Relaxed point defects in Rb2MoS4 (Pnma)

Each is one defect in a periodic cell, named by the atoms that it adds and removes. Nearby atoms may have rearranged, and its site needn't be the most stable one. Unless it was free, the lattice is the bulk crystal's, which may come from another functional.

Mo in place of one S atom (Mo9Rb16S31, charge +3, atomic moments summing to 0.7 μB), loosely relaxed in r2SCAN+rVV10:
56
Lattice="9.6183 -6.9644 0 9.6183 6.9644 0 0 0 12.3377" pbc="T T T"
Rb 11.424 -5.216 0.557
Mo 7.236 1.73 0.949
S 11.583 -1.836 1.099
S 11.587 5.318 1.094
Mo 7.25 -5.232 1.271
S 5.064 1.724 1.29
Rb 11.14 1.743 1.298
S 14.771 1.718 1.721
S 8.117 -0.054 1.838
S 8.109 3.496 1.879
Rb 5.162 -1.642 2.129
Rb 14.764 -1.877 2.158
S 17.956 -0.054 2.265
S 8.322 -3.492 2.376
Mo 9.265 -5.277 3.348
Rb 9.943 -1.417 4.236
S 12.908 3.479 4.243
Rb 9.938 4.893 4.241
S 3.008 -0.088 4.269
S 12.909 0 4.255
S 12.637 -3.391 4.387
Mo 11.524 -5.226 4.464
S 9.848 1.738 4.935
Rb 6.29 1.75 4.869
S 6.759 -1.844 5.095
S 16.382 -1.617 5.111
Mo 12.026 1.741 5.22
Rb 15.646 1.748 5.44
S 9.489 -5.304 5.606
Mo 7.29 -1.729 7.213
Mo 7.295 5.231 7.228
S 12.568 1.747 7.337
Rb 3.379 -1.858 7.492
S 9.459 -1.687 7.54
Rb 13.005 -1.609 7.504
S 9.464 5.181 7.549
S 6.369 0.061 8.044
S 6.372 3.445 8.063
Rb 9.345 1.746 8.245
S 6.442 -3.427 8.294
S 16.072 -0.029 8.307
Rb 9.253 -5.198 8.687
S 11.447 -3.36 10.179
S 1.816 -0.105 10.178
Rb 4.611 1.743 10.269
Rb 14.219 1.75 10.425
S 11.328 0.106 10.477
S 11.323 3.394 10.465
Rb 8.292 -1.587 11.002
Rb 8.288 5.099 11.032
S 4.775 -1.847 11.139
S 14.398 -1.617 11.158
S 7.736 1.755 11.166
Mo 2.595 -1.792 11.342
Mo 12.217 -1.674 11.351
S 7.783 -5.16 11.535

Mo in place of one S atom (Mo9Rb16S31, charge +1, atomic moments summing to 0.8 μB), loosely relaxed in r2SCAN+rVV10:
56
Lattice="9.6183 -6.9644 0 9.6183 6.9644 0 0 0 12.3377" pbc="T T T"
Rb 11.32 -5.219 0.601
Mo 7.235 1.734 0.957
S 11.606 -1.829 1.086
S 11.611 5.309 1.076
Mo 7.298 -5.227 1.24
S 5.063 1.728 1.294
Rb 11.193 1.742 1.304
S 14.775 1.715 1.626
S 8.123 -0.039 1.854
S 8.114 3.487 1.896
Rb 5.183 -1.713 2.142
Rb 14.787 -1.8 2.169
S 17.954 -0.051 2.204
S 8.3 -3.48 2.31
Mo 9.228 -5.27 3.409
Rb 9.942 -1.484 4.225
Rb 9.944 4.965 4.23
S 3.067 -0.115 4.288
S 12.881 0.002 4.301
S 12.881 3.477 4.29
Mo 11.54 -5.241 4.42
S 12.658 -3.377 4.369
Rb 6.134 1.748 4.882
S 9.815 1.74 4.939
S 6.758 -1.81 5.097
S 16.385 -1.644 5.105
Mo 11.992 1.742 5.254
Rb 15.683 1.751 5.356
S 9.569 -5.321 5.653
Mo 7.264 -1.718 7.218
Mo 7.272 5.219 7.227
S 12.535 1.749 7.375
Rb 3.351 -1.83 7.452
Rb 12.974 -1.63 7.464
S 9.432 -1.67 7.563
S 9.438 5.155 7.57
S 6.327 0.063 8.049
S 6.33 3.439 8.055
S 6.411 -3.44 8.243
S 16.046 -0.019 8.256
Rb 9.306 1.747 8.255
Rb 9.247 -5.192 8.68
S 11.471 -3.383 10.187
S 1.838 -0.084 10.184
Rb 4.619 1.744 10.299
S 11.358 0.097 10.467
Rb 14.28 1.748 10.466
S 11.351 3.398 10.455
S 4.798 -1.83 11.137
Rb 8.308 -1.671 11.086
Rb 8.31 5.196 11.119
S 14.422 -1.639 11.158
S 7.747 1.76 11.172
Mo 2.617 -1.786 11.328
Mo 12.241 -1.684 11.341
S 7.868 -5.166 11.477
